Relaxed structures from a DFT study of the intrinsic stacking fault on (111) in a random zinc-blende Cd0.75Zn0.25Te alloy

They can include metastable forms and reference structures, such as a clean host or a free molecule. Learned potentials proposed many of the starting structures, and made any amorphous part.

The alloy (54 Cd, 72 Te and 18 Zn atoms), relaxed in r2SCAN:
144
Lattice="13.6691 -7.8918 0 0 15.7837 0 0 -2.6306 22.3408" pbc="T T T"
Cd 9.1 -2.704 0.43
Cd 6.804 1.34 0.415
Cd 4.546 5.343 0.432
Cd 9.074 5.333 0.397
Zn 6.805 9.252 0.413
Cd 11.361 -6.553 0.462
Cd 2.208 1.342 0.504
Cd 11.48 1.277 0.499
Zn 0.04 5.252 0.536
Zn 2.31 9.197 0.531
Cd 4.559 13.042 0.456
Cd 0.012 13.067 0.487
Te 6.739 9.33 3.105
Te 6.826 1.32 3.242
Te 0.031 5.107 3.203
Te 9.128 5.315 3.224
Te 2.281 9.324 3.207
Te 11.487 -6.524 3.298
Te 4.52 -2.745 3.287
Te 9.115 -2.653 3.255
Te 11.538 1.34 3.329
Te 2.145 1.355 3.338
Te 13.642 5.118 3.314
Te 4.581 5.299 3.254
Cd 2.248 6.629 4.12
Zn 4.529 10.504 4.087
Cd 9.099 -5.305 4.236
Zn 13.647 -5.267 4.23
Cd 11.453 -1.364 4.177
Cd 2.233 -1.342 4.211
Cd 6.807 -1.346 4.189
Cd 4.52 2.642 4.203
Cd 9.153 2.645 4.171
Cd 6.854 6.698 4.159
Zn 0.057 10.499 4.157
Cd 11.421 6.604 4.264
Te 13.647 2.611 6.818
Te 4.559 10.509 6.764
Te 13.583 -5.313 6.93
Te 11.407 -1.525 7.007
Te 6.812 -1.369 7.01
Te 2.109 -1.223 7.033
Te 9.121 2.619 6.995
Te 4.589 2.664 7.021
Te 2.301 6.582 6.951
Te 7.016 6.699 6.991
Te 9.224 -5.363 7.079
Te 11.383 6.727 7.101
Cd 2.271 11.835 7.806
Zn 13.605 -7.823 7.894
Zn 11.414 -4.052 7.864
Cd 6.85 -4.049 7.908
Cd 9.153 -0.062 7.907
Cd 4.507 -0.011 7.921
Cd 13.644 -0.015 7.89
Cd 2.228 3.926 7.914
Cd 11.415 4.004 7.884
Cd 4.617 7.906 7.895
Cd 6.875 4.043 7.972
Zn 9.16 7.915 7.994
Te 11.428 -3.969 10.526
Te 0.013 0.034 10.563
Te 2.248 11.813 10.641
Te 6.81 -4.171 10.746
Te 4.585 -0.042 10.734
Te 9.115 -0.017 10.728
Te 2.467 4.065 10.746
Te 11.246 4.055 10.717
Te 4.659 7.844 10.738
Te 9.002 7.823 10.671
Te -0.001 7.97 10.714
Te 6.846 4.116 10.812
Cd 11.339 -6.609 11.552
Cd 9.105 -2.719 11.587
Cd 2.298 1.366 11.603
Cd 6.841 1.399 11.62
Cd 0.035 5.274 11.557
Zn 9.085 5.32 11.626
Cd 13.633 5.28 11.637
Zn 6.836 9.089 11.614
Cd 4.553 -2.713 11.68
Cd 11.362 1.401 11.701
Zn 4.639 5.352 11.67
Cd 2.357 9.195 11.696
Te 9.248 5.212 14.308
Te 6.767 9.107 14.295
Te 11.364 -6.603 14.39
Te 9.059 -2.64 14.427
Te 13.65 -2.584 14.387
Te 2.25 1.334 14.429
Te 6.788 1.366 14.44
Te 4.596 5.43 14.355
Te 4.409 -2.707 14.513
Te 11.399 1.462 14.532
Te 2.42 9.262 14.533
Te 0.008 12.979 14.494
Cd 13.649 -7.982 15.333
Cd 2.317 4.023 15.319
Zn 4.609 7.93 15.305
Cd 6.77 -4.044 15.363
Cd 11.385 -3.949 15.369
Cd 4.527 -0.016 15.41
Cd 9.091 0.038 15.371
Cd 6.88 4.038 15.375
Zn 11.381 3.992 15.358
Cd 9.071 7.837 15.367
Cd 0.048 7.95 15.376
Zn 2.25 11.788 15.38
Te 11.203 4.069 18.048
Te 4.696 7.937 17.997
Te 2.253 11.831 18.041
Te 6.838 -4.146 18.205
Te 11.404 -3.94 18.192
Te 0.005 0.007 18.154
Te 8.968 0.04 18.201
Te 13.638 0 18.2
Te 4.681 0.054 18.239
Te 6.935 3.907 18.23
Te 2.349 3.997 18.153
Te 9.001 7.807 18.217
Cd 11.315 1.401 19.021
Cd 13.6 5.221 19.035
Cd 2.35 9.172 19.028
Cd 11.339 -6.613 19.108
Cd 4.569 -2.667 19.07
Cd 9.068 -2.643 19.098
Cd 2.309 1.337 19.107
Zn 6.846 1.366 19.074
Cd 4.644 5.331 19.123
Zn 9.045 5.284 19.1
Zn 6.835 9.116 19.059
Cd 0.044 5.242 19.21
Te 6.795 1.352 21.729
Te 6.837 9.081 21.735
Te 11.357 1.299 21.846
Te 8.988 5.378 21.788
Te 11.536 -6.496 21.93
Te 4.494 -2.682 21.901
Te 9.134 -2.644 21.915
Te 2.187 1.388 21.934
Te 13.63 5.197 21.861
Te 2.272 9.029 21.868
Te 0.173 5.168 22.049
Te 4.556 5.429 21.963

The alloy (54 Cd, 72 Te and 18 Zn atoms), relaxed in r2SCAN:
144
Lattice="13.6691 -7.8918 0 0 15.7837 0 2.2782 1.3153 22.3438" pbc="T T T"
Cd 9.104 -2.7 0.411
Cd 6.806 1.334 0.414
Cd 4.547 5.34 0.434
Cd 9.065 5.323 0.404
Zn 6.8 9.247 0.42
Cd 4.554 13.049 0.45
Zn 13.716 -2.637 0.531
Cd 2.207 1.342 0.501
Cd 11.488 1.27 0.506
Cd 13.675 5.179 0.486
Zn 2.307 9.194 0.536
Cd 11.357 9.225 0.454
Te 6.733 9.323 3.111
Te 13.705 -2.779 3.199
Te 9.11 -2.654 3.239
Te 6.827 1.321 3.24
Te 9.123 5.31 3.231
Te 2.275 9.317 3.213
Te 11.544 1.335 3.336
Te 2.141 1.351 3.332
Te 13.636 5.116 3.314
Te 4.582 5.297 3.255
Te 11.486 9.252 3.29
Te 4.517 13.034 3.282
Cd 2.254 6.624 4.14
Zn 4.52 10.499 4.089
Zn 13.643 -5.262 4.211
Cd 11.447 -1.373 4.171
Cd 6.803 -1.346 4.176
Cd 4.515 2.638 4.196
Cd 9.158 2.639 4.174
Zn 13.727 2.61 4.171
Cd 6.852 6.694 4.173
Cd 9.1 10.477 4.218
Cd 2.232 14.438 4.203
Cd 11.416 6.6 4.27
Te 13.655 2.622 6.835
Te 4.546 10.505 6.767
Te 13.578 -5.298 6.908
Te 11.391 -1.524 7
Te 6.799 -1.356 6.996
Te 9.138 2.62 6.998
Te 4.58 2.672 7.013
Te 2.319 6.579 6.972
Te 7.023 6.696 7.005
Te 2.11 14.567 7.023
Te 11.383 6.728 7.107
Te 9.226 10.427 7.061
Cd 2.276 11.853 7.835
Zn 11.411 -4.048 7.86
Cd 9.136 -0.06 7.91
Cd 4.499 0.004 7.921
Cd 13.639 -0.024 7.857
Cd 2.217 3.918 7.93
Cd 11.422 4.01 7.918
Cd 4.635 7.911 7.93
Zn 13.609 7.98 7.859
Cd 6.847 11.741 7.863
Cd 6.88 4.026 7.959
Zn 9.164 7.93 7.994
Te 11.422 -3.976 10.524
Te 13.692 7.964 10.522
Te 4.569 -0.022 10.736
Te 9.08 -0.025 10.732
Te 13.652 0.048 10.68
Te 9.008 7.852 10.673
Te 6.802 11.629 10.697
Te 2.261 11.849 10.673
Te 2.439 4.028 10.764
Te 6.843 4.077 10.795
Te 11.245 4.062 10.753
Te 4.697 7.841 10.777
Cd 9.094 -2.733 11.569
Cd 13.686 -2.629 11.59
Zn 4.63 5.31 11.627
Zn 9.05 5.342 11.59
Cd 13.63 5.348 11.615
Zn 6.867 9.148 11.647
Cd 2.341 9.185 11.603
Cd 11.362 9.173 11.567
Cd 2.283 1.336 11.689
Cd 6.82 1.379 11.694
Cd 11.351 1.373 11.665
Cd 4.591 13.102 11.697
Te 4.546 5.283 14.293
Te 9.073 5.319 14.26
Te 6.892 9.354 14.334
Te 9.045 -2.732 14.414
Te 13.632 -2.662 14.424
Te 11.533 9.14 14.409
Te 2.281 9.257 14.423
Te 2.276 1.134 14.531
Te 6.687 1.257 14.527
Te 11.332 1.328 14.488
Te 13.686 5.419 14.468
Te 4.703 13.2 14.535
Cd 2.292 3.874 15.296
Cd 6.826 3.972 15.346
Cd 11.359 4.035 15.33
Cd 4.622 7.939 15.298
Zn 6.875 11.848 15.333
Cd 11.357 -4.011 15.431
Zn 4.531 -0.052 15.381
Cd 9.037 -0.077 15.405
Cd 13.672 0.001 15.374
Cd 9.146 7.934 15.37
Zn 13.666 7.911 15.403
Cd 2.319 11.914 15.372
Te 4.542 -0.014 18.044
Te 6.964 11.866 18.021
Te 2.303 3.956 18.126
Te 4.629 7.929 18.134
Te 13.491 8.001 18.082
Te 9.115 -0.198 18.24
Te 13.683 0.007 18.199
Te 6.967 4.015 18.186
Te 11.238 4.004 18.166
Te 9.208 7.841 18.225
Te 2.24 11.84 18.197
Te 11.287 -4.035 18.268
Cd 2.225 1.282 19.027
Cd 13.585 5.33 19.04
Cd 4.618 13.112 19.04
Zn 9.106 -2.729 19.075
Cd 13.643 -2.667 19.111
Cd 6.845 1.303 19.059
Cd 11.35 1.324 19.087
Cd 4.6 5.277 19.105
Zn 9.12 5.31 19.074
Zn 11.32 9.214 19.11
Cd 6.915 9.256 19.13
Cd 2.329 9.187 19.197
Te 9.069 5.29 21.726
Te 9.11 13.024 21.749
Te 11.258 9.313 21.798
Te 13.823 -2.552 21.933
Te 6.772 1.272 21.893
Te 11.419 1.31 21.907
Te 13.63 5.238 21.86
Te 4.47 5.332 21.929
Te 4.545 12.974 21.879
Te 2.241 17.037 21.855
Te 2.456 9.114 22.04
Te 6.831 9.37 21.969

The alloy (54 Cd, 72 Te and 18 Zn atoms), relaxed in r2SCAN:
144
Lattice="13.6691 -7.8918 0 0 15.7837 0 -2.2782 1.3153 22.342" pbc="T T T"
Cd 9.105 -2.69 0.425
Cd 6.803 1.333 0.419
Cd 4.549 5.339 0.43
Cd 9.068 5.326 0.399
Zn 6.808 9.246 0.415
Cd 4.556 13.043 0.448
Cd 11.358 -6.556 0.454
Cd 2.198 1.337 0.506
Cd 11.477 1.276 0.507
Zn 0.042 5.257 0.529
Zn 2.307 9.194 0.533
Cd 0 13.071 0.494
Te 6.743 9.323 3.107
Te 6.832 1.317 3.245
Te 0.035 5.11 3.198
Te 9.126 5.31 3.227
Te 2.277 9.32 3.21
Te 11.488 -6.531 3.29
Te 9.115 -2.648 3.252
Te 11.538 1.332 3.336
Te 2.144 1.352 3.338
Te 4.587 5.293 3.252
Te -0.027 13.006 3.319
Te 4.518 13.033 3.282
Cd 2.257 6.624 4.122
Zn 4.529 10.497 4.081
Cd 11.455 -1.374 4.188
Cd 6.801 -1.35 4.187
Zn -0.026 2.627 4.216
Cd 4.522 2.636 4.2
Cd 9.159 2.644 4.181
Cd 6.854 6.694 4.17
Zn 0.052 10.496 4.164
Cd 9.105 10.481 4.224
Cd 2.236 14.441 4.21
Cd 11.42 6.598 4.262
Te -0.037 10.508 6.826
Te 4.556 10.506 6.758
Te -0.094 2.586 6.914
Te 11.403 -1.531 7.019
Te 6.792 -1.365 7.008
Te 2.11 -1.213 7.031
Te 9.134 2.624 7.006
Te 4.593 2.671 7.019
Te 2.318 6.58 6.953
Te 7.015 6.701 7.003
Te 11.385 6.725 7.097
Te 9.228 10.428 7.067
Cd 2.266 11.839 7.782
Zn 11.415 -4.058 7.885
Cd 9.138 -0.065 7.892
Cd 4.499 0.006 7.94
Zn -0.067 0.081 7.875
Cd 2.22 3.918 7.903
Cd 11.414 4.017 7.936
Cd -0.015 7.87 7.869
Cd 4.622 7.916 7.924
Cd 6.85 11.734 7.889
Cd 6.885 4.039 7.977
Zn 9.168 7.924 7.976
Te 0.007 0.057 10.542
Te 11.433 -3.997 10.554
Te 2.243 11.819 10.614
Te 9.091 -0.026 10.712
Te 2.448 4.037 10.731
Te 9.021 7.841 10.651
Te 0.021 7.948 10.692
Te 6.814 11.61 10.723
Te 4.57 -0.021 10.756
Te 6.857 4.104 10.817
Te 11.247 4.081 10.775
Te 4.676 7.851 10.77
Cd 9.106 -2.726 11.574
Cd 11.368 1.374 11.617
Cd 0.037 5.264 11.579
Zn 4.621 5.324 11.616
Zn 9.062 5.365 11.648
Zn 6.876 9.099 11.62
Cd 11.35 9.15 11.623
Cd 4.555 13.07 11.63
Cd -0.006 13.216 11.632
Cd 2.271 1.356 11.657
Cd 6.839 1.392 11.665
Cd 2.355 9.211 11.685
Te 4.51 5.308 14.278
Te 9.123 5.414 14.339
Te 6.98 9.127 14.302
Te 9.095 -2.673 14.413
Te 11.391 1.371 14.436
Te -0.026 5.276 14.411
Te 2.119 1.253 14.492
Te 6.777 1.329 14.49
Te 11.398 9.021 14.477
Te 2.327 9.376 14.515
Te 4.481 13.06 14.46
Te 0.146 13.221 14.488
Cd 11.387 -4.05 15.336
Cd 6.821 4.043 15.309
Cd 11.42 4.05 15.327
Zn 9.111 7.897 15.319
Cd 4.47 -0.055 15.406
Cd 9.114 -0.006 15.369
Cd 2.273 3.946 15.368
Cd 0.034 7.941 15.367
Cd 4.628 7.929 15.374
Cd 6.815 11.749 15.39
Zn 2.3 11.895 15.39
Zn -0.031 15.73 15.366
Te 8.929 7.997 18.015
Te -0.02 15.781 18.029
Te 6.692 4.01 18.148
Te 2.392 11.894 18.063
Te 11.4 -3.948 18.156
Te 4.557 -0.186 18.241
Te 9.122 0.002 18.195
Te 2.416 4.009 18.204
Te 11.345 3.961 18.159
Te 4.661 7.84 18.228
Te 0.059 7.931 18.193
Te 6.725 11.741 18.239
Cd 9.032 5.345 19.024
Cd 11.317 9.153 19.019
Cd 0.034 13.135 19.048
Cd 9.066 -2.671 19.113
Cd 2.284 1.299 19.072
Cd 6.796 1.333 19.078
Cd 0.04 5.263 19.114
Zn 4.575 5.307 19.073
Zn 6.776 9.213 19.095
Cd 2.367 9.264 19.127
Zn 4.558 13.065 19.075
Cd 11.419 1.316 19.201
Te 4.517 5.288 21.725
Te 4.563 13.027 21.75
Te 9.074 5.241 21.846
Te 11.347 9.139 21.849
Te 6.71 9.313 21.784
Te 9.259 -2.549 21.934
Te 2.209 1.269 21.902
Te 6.858 1.313 21.9
Te -0.089 5.329 21.939
Te -0.019 12.977 21.882
Te -2.109 9.121 22.043
Te 2.279 9.372 21.97

The alloy (54 Cd, 72 Te and 18 Zn atoms), relaxed in r2SCAN:
144
Lattice="13.6691 -7.8918 0 0 15.7837 0 2.2782 1.3153 22.3422" pbc="T T T"
Cd 9.117 -2.694 0.447
Cd 6.826 1.358 0.417
Cd 4.566 5.339 0.429
Cd 9.072 5.333 0.402
Zn 6.786 9.244 0.429
Cd 11.343 9.229 0.449
Cd 4.535 13.037 0.438
Cd 11.497 1.281 0.475
Cd 2.227 1.35 0.514
Cd 13.659 5.183 0.508
Zn 0.056 5.259 0.519
Zn 2.297 9.192 0.539
Te 6.73 9.323 3.119
Te 13.709 -2.778 3.186
Te 6.835 1.329 3.243
Te 9.129 5.315 3.225
Te 2.273 9.318 3.213
Te 9.116 -2.649 3.266
Te 11.549 1.338 3.311
Te 2.152 1.359 3.345
Te 13.636 5.118 3.332
Te 4.59 5.291 3.251
Te 11.482 9.26 3.289
Te 4.51 13.033 3.275
Cd 2.259 6.621 4.123
Zn 4.518 10.502 4.093
Zn 13.644 -5.261 4.207
Cd 11.462 -1.364 4.17
Cd 6.793 -1.343 4.168
Cd 4.528 2.64 4.218
Cd 9.17 2.644 4.168
Zn 13.723 2.605 4.17
Cd 6.855 6.691 4.17
Cd 9.096 10.477 4.232
Cd 2.234 14.444 4.211
Cd 11.415 6.609 4.274
Te 13.643 2.61 6.834
Te 4.54 10.508 6.77
Te 13.578 -5.305 6.905
Te 11.406 -1.529 6.998
Te 6.797 -1.361 6.992
Te 9.139 2.626 6.991
Te 4.596 2.669 7.036
Te 2.313 6.571 6.954
Te 7.018 6.693 7.001
Te 2.111 14.571 7.032
Te 11.374 6.73 7.111
Te 9.218 10.428 7.075
Cd 2.259 11.85 7.821
Zn 11.415 -4.055 7.858
Cd 9.145 -0.061 7.873
Cd 4.506 -0.003 7.941
Cd 13.649 -0.03 7.875
Cd 2.22 3.914 7.918
Cd 11.421 4.012 7.919
Cd 4.623 7.905 7.909
Zn 13.602 7.974 7.866
Cd 6.837 11.742 7.883
Cd 6.894 4.034 7.986
Zn 9.151 7.928 7.999
Te 11.434 -3.985 10.522
Te 13.679 7.955 10.53
Te 9.112 -0.02 10.692
Te 13.677 0.037 10.698
Te 8.984 7.852 10.678
Te 6.79 11.633 10.72
Te 2.23 11.845 10.657
Te 4.592 -0.03 10.757
Te 2.45 4.033 10.751
Te 6.881 4.1 10.827
Te 11.256 4.061 10.757
Te 4.675 7.828 10.752
Cd 9.104 -2.722 11.527
Cd 13.697 -2.644 11.597
Cd 2.286 1.342 11.638
Zn 4.639 5.306 11.623
Zn 9.097 5.36 11.639
Zn 6.824 9.133 11.636
Cd 2.355 9.198 11.622
Cd 11.339 9.162 11.558
Cd 6.861 1.386 11.655
Cd 11.372 1.37 11.654
Cd 13.624 5.344 11.652
Cd 4.551 13.083 11.696
Te 4.592 5.253 14.282
Te 9.244 5.389 14.317
Te 6.712 9.281 14.312
Te 9.096 -2.669 14.358
Te 13.66 -2.69 14.427
Te 11.35 9.091 14.398
Te 2.377 9.29 14.443
Te 2.26 1.15 14.465
Te 6.877 1.294 14.474
Te 11.434 1.332 14.471
Te 13.633 5.431 14.508
Te 4.414 13.081 14.53
Cd 4.532 2.612 15.31
Cd 9.147 2.743 15.35
Cd 2.307 6.591 15.287
Cd 6.871 6.619 15.304
Zn 4.554 10.526 15.301
Cd 13.635 -5.358 15.4
Cd 6.794 -1.392 15.394
Cd 11.363 -1.346 15.396
Cd 13.724 2.725 15.368
Zn 11.377 6.626 15.367
Cd 9.071 10.477 15.35
Zn 2.242 14.425 15.361
Te 4.607 10.455 17.974
Te 2.289 14.428 18.019
Te 4.538 2.618 18.143
Te 2.259 6.547 18.116
Te 11.25 6.702 18.076
Te 13.505 -5.362 18.234
Te 6.975 -1.397 18.231
Te 11.256 -1.371 18.229
Te 13.7 2.622 18.193
Te 9.119 2.825 18.186
Te 6.937 6.56 18.154
Te 9.201 10.585 18.193
Zn 9.135 5.349 19.024
Cd 13.58 5.332 18.998
Cd 4.581 13.079 19.032
Zn 9.129 -2.699 19.113
Cd 13.627 -2.661 19.109
Cd 2.233 1.268 19.067
Cd 6.872 1.323 19.085
Cd 11.354 1.334 19.087
Cd 4.582 5.277 19.097
Cd 2.353 9.183 19.148
Cd 6.89 9.236 19.121
Zn 11.294 9.211 19.093
Te 9.087 5.305 21.693
Te 13.629 5.252 21.829
Te 11.238 9.32 21.789
Te 9.126 13.031 21.785
Te 13.827 -2.544 21.932
Te 6.793 1.275 21.919
Te 11.424 1.306 21.912
Te 4.483 5.336 21.926
Te 4.511 12.965 21.875
Te 2.248 17.044 21.895
Te 2.463 9.114 22.002
Te 6.818 9.37 21.966

The alloy (54 Cd, 72 Te and 18 Zn atoms), relaxed in r2SCAN:
144
Lattice="13.6691 -7.8918 0 0 15.7837 0 -2.2782 1.3153 22.3403" pbc="T T T"
Cd 9.092 -2.707 0.414
Cd 6.823 1.334 0.424
Cd 4.557 5.34 0.437
Cd 9.075 5.342 0.39
Zn 6.782 9.262 0.428
Cd 4.548 13.035 0.443
Cd 2.222 1.337 0.502
Cd 11.481 1.279 0.5
Zn 0.045 5.25 0.533
Zn 2.301 9.201 0.52
Cd 11.337 9.23 0.453
Cd -0.009 13.084 0.529
Te 6.731 9.334 3.116
Te 9.109 -2.653 3.241
Te 6.832 1.324 3.248
Te 0.032 5.11 3.197
Te 9.128 5.32 3.22
Te 2.272 9.323 3.202
Te 11.48 -6.525 3.292
Te 11.538 1.338 3.33
Te 2.149 1.356 3.337
Te 4.586 5.296 3.257
Te -0.037 13.013 3.347
Te 4.511 13.034 3.276
Cd 2.252 6.628 4.118
Zn 4.517 10.503 4.09
Cd 11.448 -1.37 4.171
Cd 6.798 -1.348 4.171
Zn -0.026 2.627 4.212
Cd 4.522 2.64 4.21
Cd 9.16 2.653 4.174
Cd 6.855 6.699 4.164
Zn 0.052 10.495 4.17
Cd 9.098 10.484 4.235
Cd 2.236 14.446 4.215
Cd 11.408 6.611 4.282
Te -0.029 10.503 6.833
Te 4.548 10.506 6.765
Te -0.09 2.588 6.91
Te 2.316 6.567 6.948
Te 11.407 -1.528 7.001
Te 6.8 -1.364 6.991
Te 2.113 -1.215 7.037
Te 9.14 2.625 6.998
Te 4.601 2.668 7.029
Te 7.022 6.697 6.998
Te 11.377 6.736 7.118
Te 9.223 10.429 7.079
Cd 2.264 11.841 7.81
Zn 11.416 -4.051 7.87
Cd 9.144 -0.065 7.879
Cd 4.509 -0.003 7.935
Zn -0.062 0.087 7.874
Cd 2.226 3.91 7.916
Cd 11.419 4.018 7.922
Cd -0.011 7.862 7.869
Cd 4.622 7.904 7.902
Cd 6.843 11.742 7.886
Cd 6.895 4.038 7.982
Zn 9.152 7.929 8.008
Te 11.433 -3.975 10.535
Te 0.01 0.075 10.539
Te 2.234 11.82 10.645
Te 9.102 -0.027 10.698
Te 2.455 4.017 10.749
Te 4.667 7.824 10.745
Te 0.023 7.937 10.691
Te 8.981 7.854 10.688
Te 6.796 11.633 10.722
Te 4.594 -0.038 10.75
Te 6.875 4.1 10.823
Te 11.251 4.083 10.759
Cd 9.102 -2.723 11.566
Cd 11.372 1.381 11.597
Cd 0.043 5.256 11.582
Zn 4.634 5.304 11.617
Zn 6.811 9.131 11.626
Cd 11.334 9.172 11.571
Cd -0.022 13.236 11.623
Cd 2.298 1.329 11.658
Cd 6.853 1.388 11.656
Zn 9.078 5.362 11.659
Cd 2.364 9.191 11.667
Cd 4.544 13.073 11.676
Te 4.591 5.257 14.276
Te 9.217 5.389 14.339
Te 6.689 9.282 14.301
Te 9.094 -2.675 14.401
Te 11.446 1.347 14.409
Te 0.033 5.22 14.411
Te 11.356 9.095 14.411
Te 2.299 1.132 14.49
Te 6.868 1.301 14.474
Te 2.405 9.281 14.493
Te 4.412 13.067 14.508
Te 0.018 13.319 14.475
Cd 11.396 -1.32 15.326
Cd -0.001 2.545 15.349
Cd 4.543 2.637 15.349
Cd 9.163 2.719 15.334
Cd 6.837 6.641 15.336
Zn 11.419 6.589 15.285
Cd 0.056 10.617 15.331
Cd 6.765 -1.385 15.38
Cd 2.336 6.583 15.363
Cd 9.043 10.447 15.357
Zn 4.573 10.546 15.359
Zn 2.279 14.408 15.41
Te 11.392 6.536 17.958
Te 11.358 -1.338 18.148
Te 4.665 10.582 18.057
Te 2.408 14.387 18.088
Te 6.705 -1.371 18.217
Te -0.022 2.602 18.172
Te 9.131 2.635 18.166
Te 4.549 2.819 18.182
Te 2.384 6.554 18.205
Te 6.694 6.703 18.196
Te 8.946 10.414 18.198
Te 0.03 10.472 18.152
Cd 9.05 5.328 19.02
Cd 0.023 13.144 19.039
Zn 4.556 13.076 19.022
Cd 9.062 -2.682 19.106
Cd 2.32 1.287 19.067
Cd 6.792 1.338 19.07
Cd 0.016 5.271 19.107
Zn 4.568 5.33 19.07
Cd 11.328 9.141 19.053
Zn 6.73 9.242 19.092
Cd 2.384 9.252 19.116
Cd 11.412 1.29 19.197
Te 4.525 5.29 21.729
Te 4.549 13.026 21.715
Te 9.082 5.248 21.847
Te 6.671 9.337 21.784
Te 9.261 -2.548 21.929
Te 2.235 1.262 21.902
Te 6.867 1.3 21.898
Te -0.082 5.332 21.938
Te 11.346 9.149 21.883
Te -0.045 12.99 21.88
Te -2.108 9.112 22.04
Te 2.273 9.37 21.964

The alloy (54 Cd, 72 Te and 18 Zn atoms), relaxed in r2SCAN:
144
Lattice="13.6691 -7.8918 0 0 15.7837 0 0 -2.6306 22.3411" pbc="T T T"
Cd 9.108 -2.71 0.423
Cd 6.806 1.329 0.407
Cd 4.549 5.328 0.438
Cd 9.068 5.357 0.39
Zn 6.796 9.271 0.423
Cd 11.349 -6.534 0.474
Cd 2.22 1.343 0.507
Cd 11.486 1.264 0.517
Zn 0.047 5.24 0.508
Zn 2.306 9.198 0.545
Cd -0.001 13.1 0.485
Cd 4.547 13.053 0.457
Te 6.733 9.336 3.114
Te 9.12 -2.656 3.248
Te 6.829 1.319 3.234
Te 0.035 5.103 3.178
Te 9.123 5.322 3.22
Te 2.274 9.322 3.219
Te 11.481 -6.524 3.304
Te 4.516 -2.744 3.288
Te 11.543 1.333 3.343
Te 2.15 1.353 3.338
Te 13.636 5.125 3.318
Te 4.58 5.29 3.259
Cd 2.246 6.622 4.121
Zn 4.521 10.505 4.096
Cd 9.095 -5.302 4.241
Zn 13.647 -5.263 4.213
Cd 11.461 -1.377 4.176
Cd 2.231 -1.342 4.217
Cd 6.808 -1.347 4.174
Cd 4.525 2.634 4.211
Cd 9.156 2.65 4.16
Cd 6.849 6.701 4.16
Zn 0.055 10.507 4.167
Cd 11.414 6.603 4.274
Te 13.646 2.622 6.831
Te 4.546 10.512 6.774
Te 13.578 -5.302 6.911
Te 11.413 -1.531 7.005
Te 6.806 -1.36 6.994
Te 2.109 -1.212 7.037
Te 9.136 2.626 6.986
Te 4.597 2.663 7.027
Te 2.306 6.575 6.952
Te 7.016 6.704 6.993
Te 9.217 -5.353 7.082
Te 11.375 6.734 7.112
Cd 2.266 11.85 7.826
Zn 13.601 -7.805 7.874
Zn 11.412 -4.056 7.871
Cd 6.84 -4.036 7.897
Cd 9.153 -0.061 7.878
Cd 4.509 -0.009 7.937
Cd 13.65 -0.015 7.878
Cd 2.226 3.915 7.91
Cd 11.417 4.014 7.913
Cd 4.617 7.906 7.906
Cd 6.891 4.042 7.963
Zn 9.152 7.929 8.001
Te 11.423 -3.992 10.536
Te 0.01 0.071 10.538
Te 6.794 -4.151 10.733
Te 9.115 -0.033 10.697
Te 2.456 4.024 10.741
Te 11.253 4.062 10.749
Te 4.665 7.819 10.749
Te 8.984 7.849 10.68
Te 0.008 7.949 10.702
Te 2.237 11.834 10.663
Te 4.597 -0.05 10.752
Te 6.874 4.103 10.802
Cd 0.032 5.256 11.548
Cd 11.336 -6.628 11.587
Cd 9.103 -2.726 11.575
Cd 2.304 1.335 11.635
Cd 6.861 1.392 11.617
Zn 4.639 5.297 11.624
Cd 13.63 5.342 11.629
Zn 9.087 5.35 11.628
Zn 6.815 9.125 11.619
Cd 4.55 -2.715 11.721
Cd 11.36 1.377 11.659
Cd 2.362 9.195 11.657
Te 4.599 5.239 14.286
Te 9.226 5.369 14.304
Te 6.698 9.271 14.292
Te 11.352 -6.711 14.43
Te 9.093 -2.67 14.41
Te 6.879 1.317 14.433
Te 0.006 5.214 14.373
Te 2.302 1.147 14.463
Te 11.409 1.354 14.477
Te 13.648 5.43 14.481
Te 2.394 9.286 14.482
Te 4.415 -2.718 14.557
Cd -0.001 2.549 15.323
Cd 2.313 6.57 15.289
Cd 6.869 6.622 15.299
Zn 11.374 6.572 15.337
Cd 0.05 10.621 15.344
Cd 9.047 -5.335 15.352
Zn 2.243 -1.357 15.368
Cd 6.776 -1.346 15.376
Cd 11.399 -1.334 15.365
Cd 4.559 2.612 15.364
Cd 9.118 2.746 15.403
Zn 4.58 10.514 15.362
Te 2.264 -1.342 18.03
Te 11.227 6.48 18.032
Te 13.64 -5.286 18.144
Te 2.312 6.513 18.12
Te 4.715 10.439 18.051
Te 8.982 -5.324 18.191
Te 11.407 -1.333 18.191
Te 6.837 -1.136 18.206
Te 4.656 2.623 18.205
Te 8.978 2.778 18.248
Te 6.926 6.647 18.155
Te 0.023 10.495 18.164
Cd 4.578 -2.66 19.028
Cd 13.603 5.281 19.029
Cd 11.34 -6.651 19.06
Cd 9.071 -2.633 19.092
Cd 2.297 1.298 19.069
Zn 6.838 1.392 19.068
Cd 11.313 1.36 19.059
Zn 9.043 5.328 19.088
Cd 2.366 9.174 19.055
Zn 6.842 9.152 19.053
Cd 0.035 5.231 19.204
Cd 4.636 5.3 19.157
Te 6.801 1.346 21.729
Te 6.829 9.099 21.737
Te 8.976 5.409 21.783
Te 11.539 -6.496 21.892
Te 4.494 -2.681 21.87
Te 9.143 -2.649 21.915
Te 11.35 1.29 21.884
Te 2.198 1.377 21.906
Te 13.623 5.235 21.862
Te 2.254 9.033 21.894
Te 0.179 5.164 22.045
Te 4.555 5.422 21.995
